Relaxed structures from a DFT study of an O vacancy holding one H in amorphous In-Ga-Zn oxide (In:Ga:Zn = 3:1:1)

They can include metastable forms and reference structures, such as a clean host or a free molecule. Learned potentials proposed many of the starting structures, and made any amorphous part.

A periodic cell (Ga14HIn42O97Zn14, charge +1), relaxed in r2SCAN:
168
Lattice="13.0672 0 0 0 13.0672 0 0 0 13.0672" pbc="T T T"
Ga 5.477 1.981 0.117
O 3.604 5.322 0.125
Ga 0.012 8.624 0.354
O 0.156 10.399 0.45
Ga 12.593 3.782 0.467
O 6.721 9.609 0.712
O 6.954 2.883 0.775
O 1.261 3.023 0.759
O 11.97 2.005 0.941
O 6.477 6.611 0.937
In 2.461 7.056 1.028
Zn 4.327 12.188 1.026
O 5.644 0.554 1.212
O 9.343 1.195 1.188
In 8.112 8.033 1.15
O 2.599 0.038 1.347
O 9.201 4.388 1.332
In 9.821 11.237 1.452
In 7.212 4.804 1.564
In 0.435 12.181 1.644
In 2.902 3.897 1.666
In 4.913 8.91 1.738
O 11.925 4.871 1.829
O 0.519 7.832 1.896
In 7.489 0.894 2.058
O 11.381 12.408 2.084
Ga 10.932 1.15 2.192
O 9.415 9.357 2.279
O 8.03 11.883 2.327
O 2.087 5.604 2.467
O 4.981 10.939 2.509
Ga 10.148 5.177 2.686
O 3.135 8.374 2.678
O 8.698 6.694 2.755
Ga 6.904 10.533 2.822
O 3.739 2.653 3.065
In 0.112 6.094 3.1
O 6.578 8.675 3.069
Zn 1.132 9.173 3.173
O 0.595 0.633 3.275
O 1.042 11.002 3.268
In 2.683 0.87 3.352
O 6.481 4.772 3.435
O 11.063 1.89 3.833
O 11.159 6.43 3.863
O 7.604 1.482 3.995
In 9.812 8.116 3.981
In 6.834 6.763 4.166
O 9.503 4.33 4.269
In -0.001 2.35 4.462
O 0.254 4.477 4.512
O 0.894 7.71 4.513
In 4.472 11.102 4.57
Zn 0.335 12.119 4.632
O 6.629 11.056 4.685
In 7.532 3.542 4.8
In 3.007 7.769 4.786
Zn 4.043 2.937 4.945
O 4.867 6.952 4.852
O 3.718 12.955 4.911
Zn 7.33 12.925 4.985
O 11.189 9.242 5.051
O 1.956 1.93 5.228
In 11.109 4.932 5.505
O 8.12 7.996 5.457
O 3.279 9.737 5.472
O 11.8 12.696 5.526
In 10.286 1.367 5.768
O 5.764 2.79 5.814
In 10.503 11.023 5.844
O 9.125 12.651 5.777
O 6.934 5.45 5.983
Zn 12.634 8.167 5.957
O 11.778 2.999 6.118
O 3.314 4.255 6.13
Zn 7.18 9.653 6.09
In 1.325 5.123 6.213
O 1.18 11.941 6.423
In 4.821 5.764 6.549
O 8.418 2.525 6.584
O 12.542 6.202 6.562
O 2.626 6.739 6.665
In 2.501 0.546 6.758
O 6.612 0.039 6.883
Ga 6.632 1.897 7.137
O 8.762 10.304 7.092
O 9.887 5.481 7.208
In 7.952 6.639 7.319
In 2.345 10.345 7.251
O 0.705 9.018 7.407
O 5.751 10.119 7.355
Zn 8.33 12.195 7.555
In 12.532 12.669 7.621
O 11.036 1.113 7.811
O 11.274 11.033 7.777
Zn 5.325 11.976 7.819
O 3.694 1.896 7.91
Zn 12.413 2.631 7.923
Zn 8.914 3.92 7.859
O 0.793 1.218 8.041
Ga 3.217 3.682 8.009
O 5.626 7.239 8.038
O 1.413 4.09 8.097
O 11.099 8.286 8.129
O 3.373 11.976 8.089
Zn 1.773 7.458 8.267
O 4.673 4.753 8.409
In 11.561 6.223 8.44
Ga 9.537 9.272 8.435
Ga 5.056 8.922 8.565
O 3.156 8.865 8.68
O 8.432 7.884 8.863
In 12.455 9.746 8.861
O 6.476 2.111 8.96
O 7.601 5.19 8.956
O 11.922 4.032 9.237
O 8.641 12.771 9.319
Zn 9.957 1.185 9.362
O 0.435 6.595 9.434
O 9.318 3.005 9.52
Ga 5.312 6.076 9.568
O 0.267 11.836 9.559
O 5.382 12.69 9.675
Zn 1.184 0.563 9.821
In 4.358 1.569 9.832
O 9.767 10.122 10.062
In 0.801 3.947 10.172
O 2.939 3.412 10.298
In 7.169 3.591 10.298
O 5.073 9.67 10.315
O 10.625 6.077 10.401
Ga 10.43 4.165 10.526
In 3.778 11.584 10.511
In 7.108 0.397 10.565
O 3.766 6.605 10.596
In 8.433 6.587 10.619
O 6.421 7.099 10.737
O 10.659 0.154 10.887
O 2.849 0.45 10.89
O 12.438 9.274 10.86
Ga 9.508 11.749 10.944
O 0.515 1.988 11.038
In 3.05 8.49 11.042
O 2.236 10.351 11.058
O 5.498 4.63 11.185
O 5.795 1.852 11.381
In 12.723 6.731 11.36
In 0.36 11.086 11.542
H 8.333 1.67 11.596
O 8.569 4.55 11.554
Ga 3.787 4.167 11.718
O 7.765 11.806 11.671
In 10.453 9.031 11.751
In 6.348 10.317 11.889
O 10.983 3.213 12.019
O 0.178 4.825 12.014
In 11.891 1.216 12.075
O 8.74 7.976 12.218
In 5.262 6.562 12.343
O 1.365 7.735 12.354
O 4.699 11.45 12.403
O 10.284 10.947 12.551
In 1.989 1.352 12.71
O 0.384 12.917 12.675
O 11.608 7.687 12.87
O 3.786 2.69 13.001
In 9.077 2.893 12.956
O 4.046 8.173 13.047

A periodic cell (Ga14HIn42O97Zn14, charge +1), relaxed in HSE06:
168
Lattice="13.0672 0 0 0 13.0672 0 0 0 13.0672" pbc="T T T"
Ga 5.493 1.983 0.111
O 3.611 5.311 0.121
Ga 0.031 8.622 0.322
O 0.164 10.396 0.433
Ga 12.59 3.776 0.457
O 1.26 3.016 0.733
O 6.714 9.57 0.687
O 6.949 2.902 0.77
O 11.97 2 0.939
O 6.488 6.588 0.922
In 2.463 7.049 1.019
Zn 4.332 12.208 1.048
In 8.112 8.016 1.142
O 5.669 0.559 1.203
O 9.335 1.236 1.204
O 9.192 4.408 1.327
O 2.598 0.053 1.359
In 9.819 11.208 1.482
In 2.886 3.892 1.647
In 7.21 4.8 1.577
In 0.421 12.173 1.643
In 4.917 8.906 1.734
O 11.928 4.866 1.82
O 0.523 7.822 1.866
In 7.499 0.879 2.058
O 11.365 12.408 2.06
Ga 10.93 1.151 2.189
O 9.411 9.336 2.285
O 8.024 11.863 2.325
O 2.062 5.591 2.424
O 4.982 10.924 2.509
Ga 10.146 5.181 2.683
O 3.144 8.36 2.671
O 8.695 6.7 2.762
Ga 6.895 10.525 2.843
O 3.699 2.673 3.07
In 0.112 6.09 3.088
O 6.569 8.672 3.06
Zn 1.147 9.164 3.136
O 0.587 0.635 3.272
O 1.003 10.992 3.252
In 2.66 0.891 3.357
O 6.511 4.777 3.451
O 11.072 1.858 3.843
O 11.162 6.427 3.853
O 7.583 1.477 3.984
In 9.805 8.108 3.983
In 6.831 6.767 4.18
O 9.517 4.328 4.265
In 13.06 2.356 4.466
O 0.259 4.482 4.519
O 0.91 7.708 4.487
In 4.461 11.121 4.554
Zn 0.332 12.123 4.627
O 6.608 11.057 4.692
In 7.55 3.535 4.799
In 3.014 7.786 4.785
Zn 4.078 2.973 4.93
O 4.863 6.956 4.858
O 3.699 12.958 4.882
Zn 7.339 12.928 5.001
O 11.163 9.233 5.063
O 1.927 1.925 5.231
In 11.117 4.93 5.499
O 8.118 7.995 5.454
O 3.291 9.751 5.463
O 11.791 12.665 5.539
In 10.307 1.335 5.774
O 5.788 2.791 5.812
O 9.134 12.637 5.785
Zn 12.652 8.167 5.926
In 10.507 11.004 5.885
O 6.925 5.469 5.992
O 11.769 2.993 6.109
O 3.324 4.271 6.125
Zn 7.181 9.656 6.109
In 1.326 5.127 6.22
O 1.181 11.956 6.415
O 8.431 2.524 6.574
In 4.82 5.795 6.563
O 12.541 6.202 6.557
O 2.612 6.748 6.647
In 2.493 0.561 6.753
O 6.622 0.049 6.896
Ga 6.652 1.905 7.14
O 8.768 10.298 7.114
O 9.906 5.476 7.197
In 2.349 10.368 7.233
In 7.976 6.615 7.318
O 0.7 9.055 7.385
O 5.765 10.128 7.386
Zn 8.335 12.193 7.567
In 12.547 12.661 7.62
O 11.043 1.093 7.811
O 11.287 11.038 7.803
Zn 5.32 11.986 7.824
O 3.683 1.909 7.921
Zn 12.397 2.62 7.916
Zn 8.94 3.906 7.862
O 0.791 1.22 8.04
Ga 3.231 3.695 7.992
O 3.372 12.004 8.041
O 1.441 4.128 8.114
O 5.602 7.255 8.058
Zn 1.773 7.497 8.245
O 11.082 8.296 8.159
O 4.666 4.777 8.409
In 11.561 6.242 8.433
Ga 9.518 9.264 8.466
Ga 5.045 8.941 8.579
O 3.151 8.903 8.67
O 7.636 5.17 8.943
O 8.434 7.853 8.859
In 12.458 9.732 8.856
O 6.484 2.119 8.963
O 11.956 4.021 9.241
O 8.632 12.777 9.332
Zn 9.971 1.162 9.375
O 0.394 6.697 9.414
O 9.352 2.993 9.518
Ga 5.295 6.096 9.574
O 0.285 11.843 9.557
O 5.357 12.7 9.684
Zn 1.187 0.552 9.818
In 4.342 1.573 9.834
O 9.706 10.115 10.091
In 0.812 3.884 10.176
O 2.938 3.399 10.323
In 7.171 3.603 10.288
O 5.073 9.679 10.336
O 10.631 6.05 10.379
In 7.094 0.415 10.544
Ga 10.453 4.149 10.517
In 3.786 11.596 10.549
O 3.778 6.645 10.604
In 8.446 6.569 10.622
O 6.437 7.063 10.746
O 10.64 0.142 10.929
O 2.85 0.45 10.901
O 12.413 9.35 10.858
O 0.506 1.958 11.047
Ga 9.476 11.746 10.972
In 3.067 8.509 11.062
O 2.252 10.358 11.064
O 5.491 4.624 11.176
In 12.743 6.702 11.346
O 5.776 1.845 11.373
O 8.57 4.537 11.538
In 0.379 11.096 11.534
H 8.31 1.7 11.591
Ga 3.802 4.139 11.735
O 7.724 11.832 11.659
In 10.452 9.035 11.754
In 6.336 10.342 11.907
O 10.983 3.207 12.025
O 0.182 4.804 11.985
In 11.887 1.205 12.087
O 8.788 7.922 12.235
In 5.265 6.551 12.342
O 1.379 7.729 12.337
O 4.68 11.436 12.431
O 10.21 10.919 12.579
In 1.987 1.337 12.719
O 0.383 12.911 12.686
O 11.641 7.687 12.816
O 3.793 2.677 13.017
In 9.072 2.914 12.955
O 4.05 8.152 13.062

A periodic cell (Ga14In42O98Zn14), relaxed in r2SCAN:
168
Lattice="13.0672 0 0 0 13.0672 0 0 0 13.0672" pbc="T T T"
O 4.195 8.268 0.043
Ga 5.537 2.005 0.086
In 9.243 3.125 0.087
O 3.704 5.362 0.158
Ga 12.66 3.841 0.478
O 6.874 9.411 0.642
O 12.982 10.338 0.574
O 7.05 2.888 0.72
O 1.316 3.059 0.756
O 12.014 2.05 0.957
O 6.566 6.582 0.967
In 2.46 7.24 1.037
In 8.267 7.892 1.039
Zn 4.329 12.243 1.028
Ga 12.166 8.754 1.051
O 5.629 0.634 1.249
O 9.357 1.349 1.201
O 2.578 0.091 1.323
O 9.153 4.699 1.387
In 2.948 3.973 1.635
In 7.096 4.74 1.602
In 9.918 11.092 1.607
In 0.419 12.174 1.645
O 10.461 9.041 1.833
In 5.06 9.072 1.803
O 11.938 4.88 1.859
O 0.419 7.877 1.939
In 7.523 0.796 2.03
O 7.987 11.79 2.103
O 11.371 12.462 2.072
Ga 10.959 1.192 2.199
O 2.099 5.687 2.393
O 4.78 11.023 2.467
O 3.194 8.431 2.703
Ga 10.179 5.289 2.769
O 8.777 6.944 2.851
O 3.707 2.705 3.058
In 0.163 6.1 3.125
O 6.64 8.815 3.203
Zn 1.227 9.173 3.199
O 0.585 0.646 3.28
In 2.67 0.899 3.332
Ga 7.441 10.502 3.341
O 1.051 11.009 3.269
O 6.52 4.849 3.5
O 11.063 1.952 3.832
O 7.591 1.521 3.938
O 11.219 6.458 3.913
O 9.216 10.291 3.905
In 10.009 8.305 3.96
In 6.928 6.849 4.22
O 9.509 4.401 4.305
In 0.006 2.376 4.467
O 0.294 4.495 4.535
O 1.001 7.675 4.545
In 4.418 11.138 4.473
Zn 0.302 12.106 4.625
In 7.544 3.571 4.832
In 3.091 7.774 4.806
O 6.547 11.194 4.832
Zn 4.002 2.932 4.95
O 4.937 6.954 4.882
O 3.686 12.992 4.909
Zn 7.265 0.001 5.054
O 11.422 9.227 5.148
O 1.95 1.952 5.245
O 3.326 9.746 5.49
O 11.757 12.711 5.482
In 11.127 4.965 5.561
O 8.096 8.001 5.606
In 10.397 11.008 5.662
In 10.31 1.384 5.778
O 5.745 2.781 5.781
O 9.085 12.754 5.788
O 6.968 5.42 6.036
Zn 12.753 8.151 6.007
O 11.79 3.01 6.135
O 3.327 4.275 6.132
In 1.354 5.162 6.233
Zn 7.16 9.64 6.203
O 1.149 11.9 6.409
O 8.386 2.551 6.614
In 4.868 5.753 6.571
O 12.573 6.201 6.633
O 2.676 6.752 6.719
In 2.476 0.526 6.757
O 6.574 0.081 6.941
O 8.755 10.344 7.107
Ga 6.583 1.939 7.15
In 2.351 10.305 7.248
O 9.906 5.47 7.262
In 7.987 6.662 7.339
O 5.753 10.119 7.447
O 0.749 8.976 7.508
Zn 8.347 12.222 7.522
In 12.496 12.632 7.569
O 11.255 10.998 7.652
Zn 5.245 11.976 7.74
O 11.062 1.121 7.832
O 3.678 1.891 7.919
Zn 12.49 2.619 7.926
Zn 8.908 3.922 7.897
Ga 3.21 3.675 7.996
O 0.788 1.139 8.063
O 1.392 4.041 8.079
O 5.646 7.215 8.083
O 3.317 11.961 8.052
O 11.102 8.277 8.237
O 4.683 4.721 8.415
Zn 1.818 7.422 8.352
Ga 9.557 9.317 8.426
In 11.589 6.228 8.521
Ga 5.082 8.895 8.624
O 3.186 8.844 8.751
O 8.419 7.949 8.878
In 12.431 9.809 8.852
O 6.417 2.128 8.965
O 7.598 5.18 8.993
O 11.917 3.982 9.251
O 8.66 12.787 9.286
Zn 9.992 1.16 9.368
O 0.504 6.468 9.513
O 9.267 2.95 9.576
Ga 5.36 6.023 9.599
O 5.247 12.723 9.595
O 0.135 11.813 9.681
Zn 1.123 0.5 9.871
In 4.342 1.649 9.87
O 9.867 10.209 10.039
In 0.788 4.034 10.189
O 2.941 3.454 10.306
In 7.18 3.557 10.332
O 10.517 6 10.345
In 7.019 0.244 10.372
O 5.091 9.666 10.369
Ga 10.437 4.13 10.523
O 3.831 6.539 10.643
In 8.451 6.565 10.567
In 3.772 11.61 10.564
O 6.454 7.082 10.763
O 12.497 9.164 10.816
O 2.853 0.488 10.896
O 10.415 0.312 11.094
O 0.516 2.004 11.055
In 3.174 8.506 11.073
O 2.273 10.371 11.128
Ga 9.511 11.746 11.058
O 5.542 4.599 11.179
O 6.043 1.783 11.392
In 13.013 6.935 11.497
O 8.572 4.449 11.623
O 7.725 11.814 11.614
Ga 3.791 4.291 11.689
In 10.499 9.002 11.661
In 0.365 10.908 11.667
O 11.022 3.232 12.037
O 0.203 4.893 12.046
In 6.372 10.274 11.957
In 11.92 1.205 12.109
O 8.805 7.938 12.128
O 1.643 7.739 12.294
In 5.319 6.619 12.4
O 4.797 11.543 12.395
O 10.217 10.875 12.6
In 2.004 1.379 12.706
O 0.393 12.86 12.662
O 11.579 7.611 12.816
O 3.857 2.713 12.914

A periodic cell (Ga14HIn42O97Zn14, charge -1), relaxed in r2SCAN:
168
Lattice="13.0672 0 0 0 13.0672 0 0 0 13.0672" pbc="T T T"
O 3.8 2.763 0.025
O 3.578 5.383 0.098
O 4.363 11.271 0.065
Ga 5.498 1.978 0.25
Ga 0.006 8.679 0.29
O 6.949 3.078 0.42
Ga 12.465 3.756 0.448
O 0.142 10.45 0.424
O 6.555 9.433 0.48
O 1.122 3.007 0.834
O 6.589 6.493 0.87
O 11.667 2.015 1.042
In 2.472 7.149 1.026
In 7.952 8.092 1.283
In 4.613 9.59 1.294
O 2.585 0.254 1.406
O 9.173 4.194 1.501
In 9.737 11.139 1.524
Zn 4.423 12.561 1.459
O 5.843 0.779 1.573
In 2.807 3.986 1.599
In 7.186 4.72 1.635
In 0.261 12.232 1.673
O 11.872 4.925 1.809
O 0.496 7.881 1.839
O 9.615 9.178 2.149
O 11.216 12.425 2.126
In 7.874 0.844 2.181
Ga 10.595 1.136 2.259
O 2.085 5.703 2.474
O 3.127 8.587 2.536
O 7.996 11.725 2.522
Ga 10.112 5.191 2.726
O 8.669 6.639 2.796
O 4.956 11.088 2.817
O 3.636 2.851 3.087
In 0.084 6.155 3.053
O 6.789 8.727 3.094
Zn 1.156 9.248 3.085
Ga 6.748 10.557 3.185
O 0.438 0.676 3.269
In 2.478 1.134 3.336
O 0.89 11.053 3.271
O 6.459 4.733 3.516
O 10.903 1.895 3.905
O 11.152 6.483 3.867
In 9.777 8.132 3.982
O 7.601 1.502 4.141
In 6.838 6.784 4.197
In 12.861 2.407 4.438
O 9.493 4.409 4.366
O 0.919 7.756 4.432
O 0.166 4.533 4.495
In 3.045 7.849 4.634
Zn 0.272 12.19 4.653
O 3.689 0.25 4.75
Zn 4.277 3.048 4.843
O 4.865 6.973 4.833
In 7.564 3.552 4.901
In 4.364 11.395 4.934
O 6.538 11.113 4.987
O 11.159 9.255 5.067
Zn 7.287 12.984 5.144
O 1.664 2.043 5.26
O 3.212 9.766 5.398
In 11.134 5.039 5.518
O 8.145 7.98 5.536
O 11.747 12.719 5.588
In 10.227 1.331 5.827
O 5.804 2.821 5.931
Zn 12.679 8.207 5.865
In 10.499 11.014 5.919
O 9.098 12.619 5.874
O 6.899 5.479 6.033
O 3.341 4.213 6.094
O 11.649 3.093 6.193
In 1.359 5.074 6.166
Zn 7.209 9.608 6.23
O 1.135 12.023 6.435
In 2.473 0.655 6.634
In 4.757 5.85 6.581
O 12.593 6.251 6.559
O 2.631 6.748 6.563
O 8.411 2.513 6.706
O 6.675 0.089 7.061
O 3.722 11.966 7.095
O 8.785 10.319 7.186
In 2.325 10.403 7.196
Ga 6.597 1.932 7.301
O 9.908 5.488 7.304
O 0.711 9.059 7.314
In 7.949 6.571 7.404
O 5.892 10.057 7.568
Zn 8.387 12.214 7.695
In 12.52 12.701 7.687
O 11.021 1.166 7.847
Zn 9.398 3.717 7.795
O 11.285 11.048 7.848
Zn 12.449 2.666 7.92
Zn 5.441 11.902 7.938
O 3.624 1.849 7.97
Ga 3.257 3.655 7.975
O 0.784 1.262 8.095
O 1.468 4.14 8.131
O 5.619 7.259 8.101
Zn 1.799 7.504 8.143
O 11.12 8.329 8.15
O 4.633 4.784 8.397
In 11.64 6.301 8.448
Ga 9.565 9.274 8.502
O 3.132 8.941 8.669
Ga 5.029 8.921 8.686
O 8.475 7.853 8.912
In 12.539 9.743 8.851
O 6.272 2.133 9.103
O 11.998 4.12 9.241
O 7.36 5.338 9.174
O 0.444 6.868 9.401
O 0.536 11.728 9.403
O 8.621 12.903 9.447
Zn 10.073 1.155 9.512
O 9.475 3.042 9.566
Ga 5.469 6.014 9.587
O 5.189 12.558 9.727
Zn 1.145 0.546 9.864
In 4.253 1.486 9.925
O 9.631 10.118 10.131
In 0.844 3.827 10.222
In 7.302 3.572 10.327
O 2.977 3.339 10.393
O 10.709 6.172 10.408
O 5.091 9.672 10.442
Ga 10.543 4.264 10.579
O 3.899 6.631 10.57
O 11.09 12.863 10.575
In 6.99 0.272 10.699
In 8.489 6.62 10.704
O 6.506 7.345 10.885
O 12.437 9.448 10.876
O 2.752 0.339 11
In 3.008 8.468 10.991
Ga 9.521 11.836 10.997
O 0.416 1.93 11.088
H 7.708 2.027 11.241
O 5.569 4.649 11.189
O 2.313 10.38 11.158
In 4.004 11.559 11.158
In 12.778 6.707 11.348
O 8.762 4.644 11.549
In 6.954 9.529 11.515
In 0.425 11.197 11.51
O 7.67 11.529 11.516
O 5.393 1.161 11.696
Ga 3.862 4.177 11.75
In 10.505 9.139 11.788
O 0.316 4.846 12.003
O 11.134 3.377 12.085
In 11.617 1.096 12.153
O 8.676 8.201 12.202
O 1.346 7.764 12.312
O 9.483 0.988 12.372
In 5.26 6.623 12.392
O 10.228 11.023 12.613
In 1.909 1.379 12.742
O 0.279 12.965 12.745
O 11.617 7.708 12.799
In 9.127 2.929 12.93
O 3.957 8.176 12.961

A periodic cell (Ga14HIn42O97Zn14, charge -1), relaxed in HSE06:
168
Lattice="13.0672 0 0 0 13.0672 0 0 0 13.0672" pbc="T T T"
O 3.822 2.77 0.03
O 3.581 5.383 0.091
O 4.366 11.267 0.055
Ga 5.524 1.998 0.232
Ga 0.01 8.667 0.281
O 6.947 3.121 0.418
Ga 12.466 3.756 0.448
O 0.13 10.437 0.421
O 6.55 9.43 0.499
O 1.135 3.017 0.806
O 6.597 6.493 0.856
In 2.47 7.142 1.021
O 11.687 2.019 1.057
In 7.943 8.091 1.297
In 4.602 9.595 1.286
O 2.623 0.287 1.403
Zn 4.447 12.567 1.443
O 5.882 0.777 1.524
O 9.173 4.232 1.487
In 9.719 11.135 1.531
In 2.809 3.981 1.584
In 7.192 4.74 1.644
In 0.212 12.218 1.679
O 11.88 4.923 1.815
O 0.495 7.867 1.827
O 11.189 12.428 2.107
In 7.884 0.837 2.186
O 9.593 9.185 2.169
Ga 10.583 1.148 2.254
O 2.069 5.689 2.439
O 3.126 8.581 2.528
O 7.984 11.716 2.521
Ga 10.114 5.2 2.727
O 8.671 6.648 2.807
O 4.957 11.077 2.807
O 3.605 2.868 3.098
In 0.088 6.147 3.05
O 6.787 8.717 3.106
Zn 1.162 9.24 3.066
Ga 6.743 10.544 3.185
O 0.449 0.672 3.258
In 2.478 1.136 3.329
O 0.844 11.039 3.257
O 6.491 4.744 3.524
O 10.928 1.866 3.919
O 11.157 6.481 3.868
In 9.773 8.127 3.986
O 7.569 1.497 4.13
In 6.836 6.787 4.221
In 12.866 2.406 4.441
O 9.507 4.403 4.361
O 0.932 7.75 4.422
O 0.175 4.531 4.51
In 3.049 7.85 4.629
O 3.659 0.222 4.733
Zn 0.289 12.197 4.652
Zn 4.289 3.087 4.838
O 4.853 6.959 4.835
In 7.579 3.538 4.891
In 4.362 11.392 4.915
O 6.522 11.106 4.983
O 11.143 9.247 5.077
Zn 7.303 12.977 5.149
O 1.649 2.013 5.261
O 3.22 9.764 5.38
In 11.142 5.037 5.512
O 8.146 7.974 5.537
O 11.756 12.693 5.597
In 10.255 1.298 5.828
O 5.82 2.825 5.922
Zn 12.688 8.205 5.86
In 10.512 11 5.941
O 9.115 12.604 5.873
O 6.886 5.491 6.044
O 3.334 4.227 6.096
O 11.639 3.095 6.199
In 1.354 5.087 6.181
Zn 7.211 9.608 6.246
O 1.147 12.019 6.442
In 2.478 0.647 6.629
In 4.747 5.871 6.596
O 12.585 6.248 6.561
O 2.617 6.756 6.561
O 8.43 2.502 6.683
O 6.685 0.092 7.064
O 3.724 11.957 7.072
O 8.8 10.31 7.196
In 2.335 10.396 7.169
Ga 6.618 1.936 7.288
O 9.92 5.471 7.297
O 0.706 9.083 7.32
In 7.965 6.532 7.412
O 5.909 10.064 7.601
Zn 8.39 12.206 7.692
In 12.537 12.696 7.684
O 11.033 1.156 7.845
Zn 9.479 3.667 7.766
Zn 12.474 2.662 7.913
O 11.305 11.056 7.853
Zn 5.431 11.913 7.936
O 3.606 1.849 7.976
Ga 3.25 3.655 7.964
O 0.791 1.243 8.097
O 1.462 4.13 8.129
O 5.596 7.269 8.114
Zn 1.8 7.53 8.148
O 11.123 8.333 8.163
O 4.601 4.804 8.396
In 11.637 6.306 8.447
Ga 9.559 9.252 8.51
Ga 5.024 8.93 8.7
O 3.131 8.971 8.66
O 8.488 7.819 8.903
In 12.532 9.747 8.86
O 6.27 2.149 9.081
O 12.014 4.11 9.245
O 7.335 5.348 9.185
O 0.428 6.889 9.394
O 0.506 11.745 9.441
O 8.608 12.899 9.448
Zn 10.066 1.145 9.506
O 9.489 3.045 9.556
Ga 5.458 6.02 9.588
O 5.171 12.567 9.733
Zn 1.136 0.544 9.883
In 4.249 1.496 9.921
O 9.639 10.104 10.13
In 0.843 3.805 10.235
In 7.301 3.575 10.309
O 2.971 3.341 10.404
O 10.711 6.161 10.394
O 5.083 9.677 10.458
Ga 10.553 4.261 10.573
O 3.91 6.668 10.574
O 11.038 12.882 10.622
In 6.98 0.266 10.684
In 8.481 6.622 10.711
O 6.513 7.362 10.904
O 12.426 9.471 10.877
O 2.761 0.352 11.015
In 3.027 8.485 11.015
Ga 9.501 11.811 10.994
O 0.408 1.922 11.105
H 7.735 2.032 11.214
O 5.561 4.659 11.178
O 2.317 10.384 11.163
In 3.994 11.567 11.159
In 12.788 6.701 11.335
O 8.76 4.649 11.524
In 6.937 9.521 11.542
In 0.429 11.188 11.524
O 7.648 11.516 11.485
O 5.422 1.214 11.662
Ga 3.871 4.165 11.757
In 10.501 9.137 11.793
O 0.31 4.848 11.984
O 11.131 3.385 12.093
In 11.592 1.098 12.186
O 8.678 8.2 12.208
O 1.352 7.763 12.308
In 5.261 6.617 12.389
O 9.472 1.03 12.451
O 10.175 10.998 12.623
In 1.897 1.365 12.754
O 11.629 7.707 12.768
O 0.27 12.955 12.761
In 9.114 2.971 12.924
O 3.962 8.165 12.975
